Relaxed structures: P4/mbm Nb3B2(100) on P21/m Nb2Se3(10-1)

7 cells of Nb3B2(100) on 4 of Nb2Se3(10-1), with [011] along [010]; the film is strained by −1.1% and −2.5% in the plane and +1.1% along its normal. The learned potential PET-MAD placed the film on the substrate, for up to three pairs of terminations. DFT then relaxed up to 6 Å on each side of the interface, with the rest of the substrate held and the rest of the film rigid, and the same atoms of each slab alone.

The interface (56 B, 116 Nb and 48 Se atoms), relaxed in r2SCAN+rVV10:
220
Lattice="-6.9056 0 0 -3.4528 -19.9282 0 0 0 35.84" pbc="T T F"
Se -7.769 -13.483 6.619
Se -4.316 -13.483 6.619
Se -4.316 -3.519 6.619
Se -0.863 -3.519 6.619
Se -6.037 -10.204 6.756
Se -2.584 -10.204 6.756
Se -6.037 -0.24 6.756
Se -2.584 -0.24 6.756
Se -9.49 -16.47 7.118
Se -6.037 -16.47 7.118
Se -6.037 -6.506 7.118
Se -2.584 -6.506 7.118
Nb -7.763 -18.307 7.586
Nb -4.31 -18.307 7.586
Nb -7.763 -8.343 7.586
Nb -4.31 -8.343 7.586
Nb -7.767 -11.609 8.33
Nb -4.314 -11.609 8.33
Nb -4.314 -1.645 8.33
Nb -0.861 -1.645 8.33
Nb -6.044 -14.024 8.461
Nb -2.591 -14.024 8.461
Nb -6.044 -4.06 8.461
Nb -2.591 -4.06 8.461
Nb -9.493 -17.27 9.631
Nb -6.04 -17.27 9.631
Nb -6.04 -7.306 9.631
Nb -2.587 -7.306 9.631
Se -7.766 -19.161 9.923
Se -4.313 -19.161 9.923
Se -7.766 -9.197 9.923
Se -4.313 -9.197 9.923
Se -6.04 -12.133 10.13
Se -2.587 -12.133 10.13
Se -6.04 -2.169 10.13
Se -2.587 -2.169 10.13
Se -7.764 -15.264 10.277
Se -4.311 -15.264 10.277
Se -7.764 -5.3 10.277
Se -4.311 -5.3 10.277
Se -9.465 -17.343 12.495
Se -6.105 -7.4 12.521
Se -6.019 -17.422 12.631
Se -7.911 -10.583 12.62
Se -4.467 -10.56 12.636
Se -2.639 -7.439 12.613
Se -4.304 -0.607 12.655
Se -2.641 -13.544 12.928
Se -6.064 -13.507 12.986
Se -2.612 -3.674 13.034
Se -0.796 -0.629 12.96
Se -6.023 -3.593 13.126
Nb -7.771 -15.374 13.193
Nb -4.358 -15.417 13.295
Nb -7.758 -5.481 13.425
Nb -4.369 -5.512 13.373
Nb -7.704 -8.659 14.236
Nb -7.939 -18.622 14.296
Nb -4.701 -8.689 14.319
Nb -3.905 -18.506 14.37
Nb -2.742 -11.227 14.378
Nb -6.192 -11.133 14.421
Nb -2.84 -1.491 14.498
Nb -5.739 -1.23 14.639
Nb -6.21 -14.408 15.359
Nb -2.776 -14.35 15.366
Nb -2.67 -4.48 15.497
Se -7.937 -16.274 15.605
Nb -5.84 -4.521 15.553
Se -4.247 -6.473 15.799
Se -5.893 -19.305 15.855
Se -4.462 -16.22 15.893
Se -2.723 -9.219 15.901
Se -0.813 -2.566 15.898
Se -7.956 -12.428 15.953
Se -7.769 -6.266 16.006
Se -4.575 -12.459 16.129
Se -6.379 -9.371 16.315
Se -9.321 -19.241 16.44
Se -4.207 -2.518 16.503
Nb -5.94 -7.056 17.935
Nb -1.972 -1.272 17.911
Nb -6.962 -18.398 18.012
Nb -8.339 -15.569 18.045
Nb -2.792 -12.706 18.027
Nb -4.299 -9.869 17.96
Nb -7.518 -4.176 18.012
B -5.395 -4.911 18.479
B -6.32 -16.335 18.629
B -3.865 -7.768 18.601
B -4.886 -19.147 18.673
Nb -4.13 -15.203 18.672
B -7.743 -13.52 18.676
B -2.302 -10.606 18.653
B -6.868 -2.046 18.67
Nb -1.708 -6.623 18.841
Nb -3.261 -3.726 18.836
Nb -4.737 -0.942 18.826
Nb -9.595 -18.023 18.92
Nb -5.547 -12.363 18.864
Nb -7.076 -9.5 18.901
B -5.033 -8.387 19.731
B -6.528 -5.537 19.699
B -6.08 -19.758 19.757
B -7.493 -16.911 19.794
B -8.974 -14.083 19.786
B -3.524 -11.225 19.755
B -1.139 -2.667 19.754
Nb -4.161 -6.086 20.122
Nb -5.127 -17.49 20.185
Nb -6.556 -14.647 20.201
Nb -8.022 -11.799 20.208
Nb -2.636 -8.931 20.184
Nb -5.662 -3.253 20.169
Nb -0.235 -0.395 20.206
Nb -7.903 -18.928 21.021
Nb -9.364 -16.077 21.014
Nb -3.915 -13.242 21.004
Nb -5.387 -10.392 21
Nb -6.89 -7.536 20.99
Nb -1.493 -4.694 20.99
Nb -2.986 -1.849 20.994
B -3.247 -18.295 21.479
B -4.708 -15.456 21.487
B -6.17 -12.607 21.48
B -7.655 -9.754 21.476
B -2.254 -6.906 21.453
B -3.749 -4.072 21.452
B -5.232 -1.218 21.461
Nb -5.888 -5.196 22.143
Nb -5.399 -19.433 22.165
Nb -6.864 -16.584 22.168
Nb -8.331 -13.742 22.165
Nb -2.905 -10.889 22.157
Nb -4.396 -8.032 22.15
Nb -0.471 -2.351 22.16
B -8.998 -17.697 22.787
B -3.568 -14.856 22.786
B -5.036 -12.013 22.781
B -6.519 -9.16 22.778
B -1.105 -6.31 22.768
B -2.594 -3.468 22.769
B -4.076 -0.625 22.777
Nb -4.379 -17.088 23.26
Nb -5.859 -14.241 23.26
Nb -7.339 -11.395 23.26
Nb -1.913 -8.548 23.26
Nb -3.393 -5.701 23.26
Nb -4.872 -2.854 23.26
Nb -6.352 -0.007 23.26
Nb -7.093 -18.514 24.154
Nb -8.573 -15.667 24.154
Nb -3.147 -12.821 24.154
Nb -4.627 -9.974 24.154
Nb -6.107 -7.127 24.154
Nb -7.587 -4.28 24.154
Nb -2.161 -1.433 24.154
B -4.804 -19.125 24.611
B -6.284 -16.278 24.611
B -7.763 -13.431 24.611
B -2.337 -10.584 24.611
B -3.817 -7.737 24.611
B -5.297 -4.89 24.611
B -6.777 -2.043 24.611
Nb -9.58 -18.007 25.254
Nb -4.154 -15.16 25.254
Nb -5.634 -12.313 25.254
Nb -7.114 -9.467 25.254
Nb -1.688 -6.62 25.254
Nb -3.167 -3.773 25.254
Nb -4.647 -0.926 25.254
B -5.952 -19.725 25.919
B -7.432 -16.878 25.919
B -8.911 -14.031 25.919
B -3.485 -11.184 25.919
B -4.965 -8.337 25.919
B -6.445 -5.49 25.919
B -1.019 -2.643 25.919
Nb -5.155 -17.498 26.373
Nb -6.635 -14.652 26.373
Nb -8.115 -11.805 26.373
Nb -2.689 -8.958 26.373
Nb -4.169 -6.111 26.373
Nb -5.649 -3.264 26.373
Nb -0.223 -0.417 26.373
Nb -7.862 -18.92 27.222
Nb -9.342 -16.073 27.222
Nb -3.916 -13.226 27.222
Nb -5.396 -10.379 27.222
Nb -6.876 -7.532 27.222
Nb -1.45 -4.685 27.222
Nb -2.93 -1.838 27.222
B -3.308 -18.339 27.654
B -4.788 -15.492 27.654
B -6.268 -12.645 27.654
B -7.747 -9.798 27.654
B -2.322 -6.951 27.654
B -3.801 -4.104 27.654
B -5.281 -1.258 27.654
Nb -5.392 -19.431 28.522
Nb -6.871 -16.584 28.522
Nb -8.351 -13.737 28.522
Nb -2.925 -10.89 28.522
Nb -4.405 -8.043 28.522
Nb -5.885 -5.196 28.522
Nb -0.459 -2.349 28.522
B -9.069 -17.742 28.838
B -3.643 -14.895 28.838
B -5.123 -12.048 28.838
B -6.603 -9.201 28.838
B -1.177 -6.354 28.838
B -2.657 -3.507 28.838
B -4.137 -0.661 28.838
Nb -9.653 -19.857 29.354
Nb -4.227 -17.01 29.354
Nb -5.707 -14.163 29.354
Nb -7.187 -11.316 29.354
Nb -1.761 -8.469 29.354
Nb -3.241 -5.622 29.354
Nb -4.721 -2.775 29.354

The strained slab of P4/mbm Nb3B2(100) alone (56 B and 84 Nb atoms), relaxed in r2SCAN+rVV10:
140
Lattice="-6.9056 0 0 -3.4528 -19.9282 0 0 0 25.6" pbc="T T F"
Nb -7.048 -18.412 7.15
Nb -8.528 -15.565 7.15
Nb -3.102 -12.718 7.15
Nb -4.582 -9.871 7.15
Nb -6.061 -7.024 7.15
Nb -7.541 -4.178 7.15
Nb -2.115 -1.331 7.15
B -4.986 -19.145 7.641
B -6.465 -16.298 7.641
B -7.945 -13.451 7.641
B -2.519 -10.604 7.641
B -3.999 -7.758 7.641
B -5.479 -4.911 7.641
B -6.959 -2.064 7.641
Nb -9.701 -17.993 7.974
Nb -4.275 -15.146 7.974
Nb -5.755 -12.299 7.974
Nb -7.235 -9.452 7.974
Nb -1.809 -6.605 7.974
Nb -3.289 -3.759 7.974
Nb -4.769 -0.912 7.974
B -6.127 -19.742 8.844
B -7.607 -16.896 8.844
B -9.087 -14.049 8.844
B -3.661 -11.202 8.844
B -5.141 -8.355 8.844
B -6.621 -5.508 8.844
B -1.195 -2.661 8.844
Nb -5.212 -17.451 9.257
Nb -6.691 -14.604 9.257
Nb -8.171 -11.758 9.257
Nb -2.745 -8.911 9.257
Nb -4.225 -6.064 9.257
Nb -5.705 -3.217 9.257
Nb -0.279 -0.37 9.257
Nb -7.967 -18.897 10.112
Nb -9.447 -16.05 10.112
Nb -4.021 -13.203 10.112
Nb -5.501 -10.356 10.112
Nb -6.981 -7.509 10.112
Nb -1.555 -4.662 10.112
Nb -3.035 -1.815 10.112
B -3.319 -18.268 10.564
B -4.799 -15.421 10.564
B -6.279 -12.574 10.564
B -7.758 -9.727 10.564
B -2.333 -6.88 10.564
B -3.812 -4.033 10.564
B -5.292 -1.186 10.564
Nb -5.466 -19.395 11.241
Nb -6.946 -16.548 11.241
Nb -8.426 -13.701 11.241
Nb -3 -10.854 11.241
Nb -4.48 -8.008 11.241
Nb -5.96 -5.161 11.241
Nb -0.534 -2.314 11.241
B -9.079 -17.668 11.88
B -3.653 -14.821 11.88
B -5.133 -11.975 11.88
B -6.613 -9.128 11.88
B -1.187 -6.281 11.88
B -2.667 -3.434 11.88
B -4.146 -0.587 11.88
Nb -9.89 -19.903 12.354
Nb -4.465 -17.056 12.354
Nb -5.944 -14.21 12.354
Nb -7.424 -11.363 12.354
Nb -1.998 -8.516 12.354
Nb -3.478 -5.669 12.354
Nb -4.958 -2.822 12.354
Nb -7.179 -18.483 13.248
Nb -8.659 -15.636 13.248
Nb -3.233 -12.789 13.248
Nb -4.713 -9.942 13.248
Nb -6.192 -7.095 13.248
Nb -0.766 -4.248 13.248
Nb -2.246 -1.401 13.248
B -4.889 -19.093 13.706
B -6.369 -16.246 13.706
B -7.849 -13.399 13.706
B -2.423 -10.552 13.706
B -3.903 -7.705 13.706
B -5.382 -4.859 13.706
B -6.862 -2.012 13.706
Nb -9.665 -17.975 14.348
Nb -4.239 -15.129 14.348
Nb -5.719 -12.282 14.348
Nb -7.199 -9.435 14.348
Nb -1.773 -6.588 14.348
Nb -3.253 -3.741 14.348
Nb -4.733 -0.894 14.348
B -6.037 -19.693 15.014
B -7.517 -16.846 15.014
B -8.997 -13.999 15.014
B -3.571 -11.152 15.014
B -5.051 -8.305 15.014
B -6.53 -5.458 15.014
B -1.105 -2.611 15.014
Nb -5.241 -17.466 15.468
Nb -6.721 -14.62 15.468
Nb -8.2 -11.773 15.468
Nb -2.775 -8.926 15.468
Nb -4.254 -6.079 15.468
Nb -5.734 -3.232 15.468
Nb -0.308 -0.385 15.468
Nb -7.948 -18.888 16.317
Nb -9.428 -16.041 16.317
Nb -4.002 -13.194 16.317
Nb -5.482 -10.347 16.317
Nb -6.961 -7.5 16.317
Nb -1.536 -4.653 16.317
Nb -3.015 -1.806 16.317
B -3.393 -18.307 16.749
B -4.873 -15.46 16.749
B -6.353 -12.613 16.749
B -7.833 -9.766 16.749
B -2.407 -6.919 16.749
B -3.887 -4.072 16.749
B -5.367 -1.226 16.749
Nb -5.477 -19.399 17.617
Nb -6.957 -16.552 17.617
Nb -8.437 -13.705 17.617
Nb -3.011 -10.858 17.617
Nb -4.49 -8.011 17.617
Nb -5.97 -5.164 17.617
Nb -0.544 -2.317 17.617
B -9.155 -17.71 17.933
B -3.729 -14.863 17.933
B -5.209 -12.016 17.933
B -6.689 -9.169 17.933
B -1.263 -6.322 17.933
B -2.742 -3.476 17.933
B -4.222 -0.629 17.933
Nb -9.739 -19.825 18.449
Nb -4.313 -16.978 18.449
Nb -5.793 -14.131 18.449
Nb -7.272 -11.284 18.449
Nb -1.847 -8.437 18.449
Nb -3.326 -5.59 18.449
Nb -4.806 -2.743 18.449

The interface (56 B, 116 Nb and 48 Se atoms), relaxed in r2SCAN+rVV10:
220
Lattice="-6.9056 0 0 -3.4528 -19.9282 0 0 0 35.84" pbc="T T F"
Se -7.769 -13.483 6.613
Se -4.316 -13.483 6.613
Se -4.316 -3.519 6.613
Se -0.863 -3.519 6.613
Se -6.037 -10.204 6.751
Se -2.584 -10.204 6.751
Se -6.037 -0.24 6.751
Se -2.584 -0.24 6.751
Se -9.49 -16.47 7.112
Se -6.037 -16.47 7.112
Se -6.037 -6.506 7.112
Se -2.584 -6.506 7.112
Nb -7.763 -18.307 7.58
Nb -4.31 -18.307 7.58
Nb -7.763 -8.343 7.58
Nb -4.31 -8.343 7.58
Nb -7.767 -11.609 8.325
Nb -4.314 -11.609 8.325
Nb -4.314 -1.645 8.325
Nb -0.861 -1.645 8.325
Nb -6.044 -14.024 8.456
Nb -2.591 -14.024 8.456
Nb -6.044 -4.06 8.456
Nb -2.591 -4.06 8.456
Nb -9.493 -17.27 9.625
Nb -6.04 -17.27 9.625
Nb -6.04 -7.306 9.625
Nb -2.587 -7.306 9.625
Se -7.766 -19.161 9.917
Se -4.313 -19.161 9.917
Se -7.766 -9.197 9.917
Se -4.313 -9.197 9.917
Se -6.04 -12.133 10.124
Se -2.587 -12.133 10.124
Se -6.04 -2.169 10.124
Se -2.587 -2.169 10.124
Se -7.764 -15.264 10.271
Se -4.311 -15.264 10.271
Se -7.764 -5.3 10.271
Se -4.311 -5.3 10.271
Se -2.485 -7.447 12.398
Se -9.537 -17.389 12.531
Se -6.083 -17.379 12.564
Se -7.754 -10.574 12.594
Se -5.98 -7.39 12.625
Se -4.436 -0.603 12.67
Se -1.015 -0.641 12.719
Se -6.041 -13.559 12.921
Se -2.582 -13.49 12.927
Se -4.269 -10.501 12.961
Se -2.618 -3.509 13.063
Nb -7.807 -15.413 13.195
Nb -4.285 -15.392 13.233
Nb -0.986 -5.434 13.241
Nb -4.138 -5.547 13.273
Se -6.017 -3.689 13.438
Nb -4.322 -18.57 14.262
Nb -7.873 -8.695 14.274
Nb -8.038 -18.652 14.402
Nb -3.874 -8.39 14.356
Nb -6.301 -11.408 14.454
Nb -6.131 -1.054 14.467
Nb -2.813 -1.117 14.526
Nb -2.292 -11.195 14.567
Nb -9.339 -14.347 15.329
Nb -6.171 -14.315 15.372
Nb -2.472 -4.391 15.482
Se -7.738 -16.282 15.636
Se -7.744 -6.453 15.596
Se -4.33 -16.099 15.768
Se -4.258 -12.471 15.891
Se -5.798 -9.367 15.893
Se -4.361 -6.166 15.852
Se -6.103 -19.001 16.042
Se -0.985 -2.285 16.013
Nb -6.357 -4.366 16.111
Se -4.63 -2.37 16.231
Se -9.879 -19.139 16.337
Se -2.47 -9.286 16.356
Se -7.744 -12.468 16.477
Nb -9.295 -16.83 17.653
Nb -4.389 -0.032 17.661
Nb -4.154 -14.312 17.793
Nb -5.607 -11.312 17.791
Nb -7.163 -8.426 17.811
Nb -1.518 -5.625 17.866
Nb -2.709 -2.732 17.862
B -6.49 -4.582 18.574
B -5.983 -18.879 18.776
B -7.503 -16.042 18.805
B -9.118 -13.185 18.76
B -3.679 -10.343 18.811
B -5.072 -7.479 18.782
Nb -6.673 -13.757 18.93
Nb -4.184 -5.252 18.856
Nb -5.575 -2.392 18.936
B -0.961 -1.728 18.893
Nb -3.61 -19.46 18.971
Nb -5.148 -16.632 19.009
Nb -8.152 -10.866 18.996
Nb -2.751 -8.067 19.012
Nb -7.882 -18.057 19.887
Nb -9.398 -15.2 19.918
Nb -3.999 -12.343 19.896
Nb -5.477 -9.473 19.911
Nb -6.919 -6.634 19.911
Nb -2.905 -0.955 19.929
Nb -1.427 -3.791 19.969
B -3.263 -17.433 20.295
B -4.778 -14.591 20.275
B -6.272 -11.723 20.265
B -7.744 -8.864 20.29
B -2.3 -6.021 20.289
B -3.725 -3.191 20.259
B -5.209 -0.346 20.274
Nb -5.345 -18.509 21.014
Nb -6.849 -15.678 21.015
Nb -8.341 -12.824 20.97
Nb -2.923 -9.979 21.006
Nb -4.385 -7.126 21.024
Nb -5.834 -4.29 20.968
Nb -0.382 -1.425 21.067
B -7.512 -19.655 21.651
B -9.003 -16.81 21.651
B -3.595 -13.958 21.653
B -5.085 -11.107 21.659
B -6.564 -8.26 21.668
B -1.114 -5.419 21.68
B -2.575 -2.575 21.682
Nb -9.797 -19.037 22.126
Nb -4.388 -16.193 22.127
Nb -5.883 -13.35 22.108
Nb -7.362 -10.501 22.113
Nb -1.929 -7.646 22.122
Nb -3.4 -4.802 22.106
Nb -4.858 -1.967 22.113
Nb -7.105 -17.622 23.003
Nb -8.591 -14.773 23.001
Nb -3.173 -11.929 22.997
Nb -4.653 -9.078 23.007
Nb -6.118 -6.228 23.003
Nb -0.681 -3.387 23.017
Nb -2.168 -0.534 23.013
B -4.817 -18.233 23.473
B -6.297 -15.386 23.473
B -7.776 -12.539 23.473
B -2.351 -9.692 23.473
B -3.83 -6.846 23.473
B -5.31 -3.999 23.473
B -6.79 -1.152 23.473
Nb -9.585 -17.107 24.131
Nb -4.159 -14.26 24.131
Nb -5.639 -11.413 24.131
Nb -7.119 -8.566 24.131
Nb -1.693 -5.719 24.131
Nb -3.172 -2.873 24.131
Nb -4.652 -0.026 24.131
B -5.969 -18.831 24.756
B -7.449 -15.984 24.756
B -8.929 -13.138 24.756
B -3.503 -10.291 24.756
B -4.983 -7.444 24.756
B -6.463 -4.597 24.756
B -1.037 -1.75 24.756
Nb -3.663 -19.436 25.249
Nb -5.142 -16.589 25.249
Nb -6.622 -13.742 25.249
Nb -8.102 -10.895 25.249
Nb -2.676 -8.048 25.249
Nb -4.156 -5.201 25.249
Nb -5.636 -2.354 25.249
Nb -7.878 -18.024 26.108
Nb -9.357 -15.177 26.108
Nb -3.932 -12.33 26.108
Nb -5.412 -9.483 26.108
Nb -6.891 -6.636 26.108
Nb -1.465 -3.789 26.108
Nb -2.945 -0.943 26.108
B -3.246 -17.403 26.618
B -4.725 -14.556 26.618
B -6.205 -11.709 26.618
B -7.685 -8.862 26.618
B -2.259 -6.015 26.618
B -3.739 -3.168 26.618
B -5.219 -0.322 26.618
Nb -5.383 -18.526 27.202
Nb -6.862 -15.68 27.202
Nb -8.342 -12.833 27.202
Nb -2.916 -9.986 27.202
Nb -4.396 -7.139 27.202
Nb -5.876 -4.292 27.202
Nb -0.45 -1.445 27.202
B -7.495 -19.635 27.861
B -8.975 -16.788 27.861
B -3.549 -13.941 27.861
B -5.029 -11.094 27.861
B -6.509 -8.247 27.861
B -1.083 -5.4 27.861
B -2.563 -2.553 27.861
Nb -9.776 -19.019 28.417
Nb -4.351 -16.172 28.417
Nb -5.83 -13.325 28.417
Nb -7.31 -10.478 28.417
Nb -1.884 -7.631 28.417
Nb -3.364 -4.785 28.417
Nb -4.844 -1.938 28.417
Nb -7.046 -17.581 29.186
Nb -8.525 -14.734 29.186
Nb -3.099 -11.887 29.186
Nb -4.579 -9.04 29.186
Nb -6.059 -6.193 29.186
Nb -0.633 -3.346 29.186
Nb -2.113 -0.499 29.186
B -4.88 -18.257 29.422
B -6.36 -15.41 29.422
B -7.84 -12.563 29.422
B -2.414 -9.716 29.422
B -3.894 -6.87 29.422
B -5.373 -4.023 29.422
B -6.853 -1.176 29.422

The strained slab of P4/mbm Nb3B2(100) alone (56 B and 84 Nb atoms), relaxed in r2SCAN+rVV10:
140
Lattice="-6.9056 0 0 -3.4528 -19.9282 0 0 0 25.6" pbc="T T F"
Nb -9.562 -17.147 7.027
Nb -4.128 -14.276 7.023
Nb -5.599 -11.461 7.025
Nb -7.108 -8.594 7.028
Nb -1.65 -5.746 7.022
Nb -3.147 -2.912 7.026
Nb -4.62 -0.053 7.024
B -6.138 -18.961 7.87
B -7.62 -16.116 7.869
B -9.097 -13.269 7.871
B -3.672 -10.42 7.87
B -5.155 -7.576 7.868
B -6.629 -4.727 7.872
B -1.207 -1.882 7.869
Nb -3.828 -19.562 8.093
Nb -5.308 -16.714 8.092
Nb -6.788 -13.869 8.093
Nb -8.266 -11.02 8.092
Nb -2.842 -8.174 8.093
Nb -4.321 -5.329 8.092
Nb -5.8 -2.48 8.093
Nb -8.028 -18.143 9.026
Nb -9.508 -15.297 9.027
Nb -4.082 -12.449 9.029
Nb -5.563 -9.603 9.025
Nb -7.042 -6.756 9.027
Nb -1.616 -3.909 9.028
Nb -3.096 -1.063 9.027
B -3.407 -17.529 9.403
B -4.887 -14.682 9.403
B -6.366 -11.836 9.403
B -7.847 -8.988 9.403
B -2.42 -6.141 9.403
B -3.9 -3.295 9.403
B -5.379 -0.448 9.403
Nb -5.495 -18.625 10.14
Nb -6.974 -15.779 10.139
Nb -8.454 -12.931 10.14
Nb -3.028 -10.084 10.14
Nb -4.508 -7.238 10.139
Nb -5.987 -4.39 10.14
Nb -0.562 -1.544 10.139
B -7.661 -19.762 10.797
B -9.141 -16.915 10.797
B -3.715 -14.069 10.798
B -5.195 -11.221 10.797
B -6.674 -8.375 10.797
B -1.249 -5.527 10.798
B -2.728 -2.681 10.797
Nb -9.942 -19.146 11.239
Nb -4.517 -16.299 11.238
Nb -5.996 -13.452 11.239
Nb -7.476 -10.605 11.239
Nb -2.05 -7.758 11.239
Nb -3.53 -4.912 11.238
Nb -5.01 -2.064 11.239
Nb -7.238 -17.726 12.133
Nb -8.718 -14.879 12.133
Nb -3.292 -12.032 12.133
Nb -4.772 -9.185 12.133
Nb -6.251 -6.339 12.133
Nb -0.826 -3.492 12.133
Nb -2.305 -0.645 12.133
B -4.948 -18.341 12.602
B -6.428 -15.494 12.602
B -7.908 -12.647 12.602
B -2.482 -9.8 12.602
B -3.962 -6.953 12.602
B -5.441 -4.106 12.602
B -6.921 -1.26 12.602
Nb -9.716 -17.215 13.26
Nb -4.29 -14.368 13.26
Nb -5.77 -11.521 13.26
Nb -7.25 -8.674 13.26
Nb -1.824 -5.827 13.26
Nb -3.304 -2.98 13.26
Nb -4.783 -0.134 13.26
B -6.1 -18.939 13.884
B -7.58 -16.092 13.884
B -9.06 -13.245 13.884
B -3.634 -10.399 13.884
B -5.114 -7.552 13.884
B -6.594 -4.705 13.884
B -1.168 -1.858 13.884
Nb -3.794 -19.544 14.378
Nb -5.273 -16.697 14.378
Nb -6.753 -13.85 14.378
Nb -8.233 -11.003 14.378
Nb -2.807 -8.156 14.378
Nb -4.287 -5.309 14.378
Nb -5.767 -2.462 14.378
Nb -8.009 -18.132 15.236
Nb -9.489 -15.285 15.236
Nb -4.063 -12.438 15.236
Nb -5.543 -9.591 15.236
Nb -7.022 -6.744 15.236
Nb -1.597 -3.897 15.236
Nb -3.076 -1.05 15.236
B -3.377 -17.511 15.746
B -4.857 -14.664 15.746
B -6.336 -11.817 15.746
B -7.816 -8.97 15.746
B -2.39 -6.123 15.746
B -3.87 -3.276 15.746
B -5.35 -0.429 15.746
Nb -5.514 -18.634 16.33
Nb -6.993 -15.787 16.33
Nb -8.473 -12.941 16.33
Nb -3.047 -10.094 16.33
Nb -4.527 -7.247 16.33
Nb -6.007 -4.4 16.33
Nb -0.581 -1.553 16.33
B -7.626 -19.743 16.99
B -9.106 -16.896 16.99
B -3.68 -14.049 16.99
B -5.16 -11.202 16.99
B -6.64 -8.355 16.99
B -1.214 -5.508 16.99
B -2.694 -2.661 16.99
Nb -9.908 -19.127 17.546
Nb -4.482 -16.28 17.546
Nb -5.961 -13.433 17.546
Nb -7.441 -10.586 17.546
Nb -2.015 -7.739 17.546
Nb -3.495 -4.892 17.546
Nb -4.975 -2.045 17.546
Nb -7.177 -17.688 18.315
Nb -8.656 -14.841 18.315
Nb -3.231 -11.995 18.315
Nb -4.71 -9.148 18.315
Nb -6.19 -6.301 18.315
Nb -0.764 -3.454 18.315
Nb -2.244 -0.607 18.315
B -5.011 -18.365 18.55
B -6.491 -15.518 18.55
B -7.971 -12.671 18.55
B -2.545 -9.824 18.55
B -4.025 -6.977 18.55
B -5.505 -4.13 18.55
B -6.984 -1.284 18.55
